Relaxed surfaces of MgSc3As4 (Pm-3m)

Miller indices refer to the conventional cell with roughly a = 5.5 Å. A slab's termination, or an adsorbate's site, needn't be the most stable one. Unless it was free, the lattice is the bulk crystal's, which may come from another functional.

A (100) slab (8 As, 2 Mg and 6 Sc atoms), relaxed in RPBE with the first 8 atoms held:
16
Lattice="5.556 0 0 0 5.556 0 0 0 23.234" pbc="T T F"
As 0 0 10.228
Sc 2.778 0 10.228
Sc 0 2.778 10.228
As 2.778 2.778 10.228
Mg 0 0 13.006
As 2.778 0 13.006
As 0 2.778 13.006
Sc 2.778 2.778 13.006
As 2.778 0 7.373
As 0 2.778 7.373
Mg 0 0 7.522
Sc 2.778 2.778 7.548
Sc 2.778 0 15.654
Sc 0 2.778 15.654
As 2.778 2.778 15.816
As 0 0 15.989

A (100) slab (8 As, 2 Mg and 6 Sc atoms), relaxed in RPBE with the first 8 atoms held:
16
Lattice="5.556 0 0 0 5.556 0 0 0 23.234" pbc="T T F"
As 2.778 0 6.123
As 0 2.778 6.123
Mg 0 0 6.272
Sc 2.778 2.778 6.298
As 0 0 8.978
Sc 2.778 0 8.978
Sc 0 2.778 8.978
As 2.778 2.778 8.978
As 2.778 0 11.711
As 0 2.778 11.711
Sc 2.778 2.778 11.762
Mg 0 0 12.032
Sc 2.778 0 14.386
Sc 0 2.778 14.386
As 2.778 2.778 14.55
As 0 0 14.835

A (100) slab with O added as an adsorbate (16 As, 4 Mg, 1 O and 12 Sc atoms), relaxed in RPBE with the first 16 atoms held:
33
Lattice="5.556 5.556 0 -5.556 5.556 0 0 0 23.234" pbc="T T F"
As 0 0 5.995
As 0 5.556 5.995
As -2.778 2.778 6.168
As 2.778 2.778 6.168
Sc 0 2.778 6.33
Sc -2.778 5.556 6.33
Sc 2.778 5.556 6.33
Sc 0 8.334 6.33
Mg 0 0 8.978
Sc -2.778 2.778 8.978
As 0 2.778 8.978
Sc 2.778 2.778 8.978
As -2.778 5.556 8.978
Mg 0 5.556 8.978
As 2.778 5.556 8.978
As 0 8.334 8.978
Sc -0.009 2.693 11.592
Sc 2.863 5.565 11.592
As -2.76 8.316 11.679
As -2.791 2.791 11.797
Sc -2.857 5.57 11.797
Sc -0.014 8.413 11.797
As -0.019 0.019 11.875
As 0.136 5.42 12.212
Sc 2.745 2.811 14.312
As 0.004 3.629 14.26
As 1.927 5.552 14.26
Mg -0.345 0.345 14.615
Sc -2.904 2.904 14.567
As -3.181 5.752 14.715
As -0.196 8.737 14.715
Mg -0.635 6.191 14.964
O -1.652 1.652 15.245

A (100) slab with O added as an adsorbate (16 As, 4 Mg, 1 O and 12 Sc atoms), relaxed in RPBE with the first 16 atoms held:
33
Lattice="5.556 5.556 0 -5.556 5.556 0 0 0 23.234" pbc="T T F"
As 0 0 5.995
As 0 5.556 5.995
As -2.778 2.778 6.168
As 2.778 2.778 6.168
Sc 0 2.778 6.33
Sc -2.778 5.556 6.33
Sc 2.778 5.556 6.33
Sc 0 8.334 6.33
Mg 0 0 8.978
Sc -2.778 2.778 8.978
As 0 2.778 8.978
Sc 2.778 2.778 8.978
As -2.778 5.556 8.978
Mg 0 5.556 8.978
As 2.778 5.556 8.978
As 0 8.334 8.978
Sc 2.819 5.569 11.562
As 2.75 2.756 11.68
Sc -0.033 2.842 11.771
Sc -2.876 5.546 11.779
As 2.749 8.326 11.792
Sc -0.042 8.418 11.788
As -0.059 0.066 11.881
As -0.003 5.624 11.874
As 1.441 5.252 13.943
Sc -2.86 8.188 14.341
As -3.248 5.579 14.624
Sc 2.685 8.297 14.573
Mg 5.113 5.704 14.657
As -0.204 8.53 14.726
As 0.12 3.292 14.822
Mg -0.772 5.957 15.091
O 3.708 6.904 15.266

A (100) slab (16 As, 4 Mg and 12 Sc atoms), relaxed in RPBE with the first 16 atoms held:
32
Lattice="5.556 5.556 0 -5.556 5.556 0 0 0 23.234" pbc="T T F"
As 0 0 5.995
As 0 5.556 5.995
As -2.778 2.778 6.168
As 2.778 2.778 6.168
Sc 0 2.778 6.33
Sc -2.778 5.556 6.33
Sc 2.778 5.556 6.33
Sc 0 8.334 6.33
Mg 0 0 8.978
Sc -2.778 2.778 8.978
As 0 2.778 8.978
Sc 2.778 2.778 8.978
As -2.778 5.556 8.978
Mg 0 5.556 8.978
As 2.778 5.556 8.978
As 0 8.334 8.978
Sc 2.868 5.553 11.603
As 2.743 2.743 11.718
As -5.547 5.554 11.739
As 2.743 8.363 11.718
Sc -0.053 2.75 11.777
Sc -2.821 5.553 11.783
Sc -0.053 8.357 11.777
As 0.2 5.553 12.14
As 2.017 5.549 14.211
Sc 2.569 2.711 14.386
Mg 5.208 5.551 14.409
Sc 2.569 8.391 14.386
As -3.165 5.55 14.615
As -0.278 2.685 14.681
As -0.276 8.419 14.679
Mg -0.591 5.55 14.794
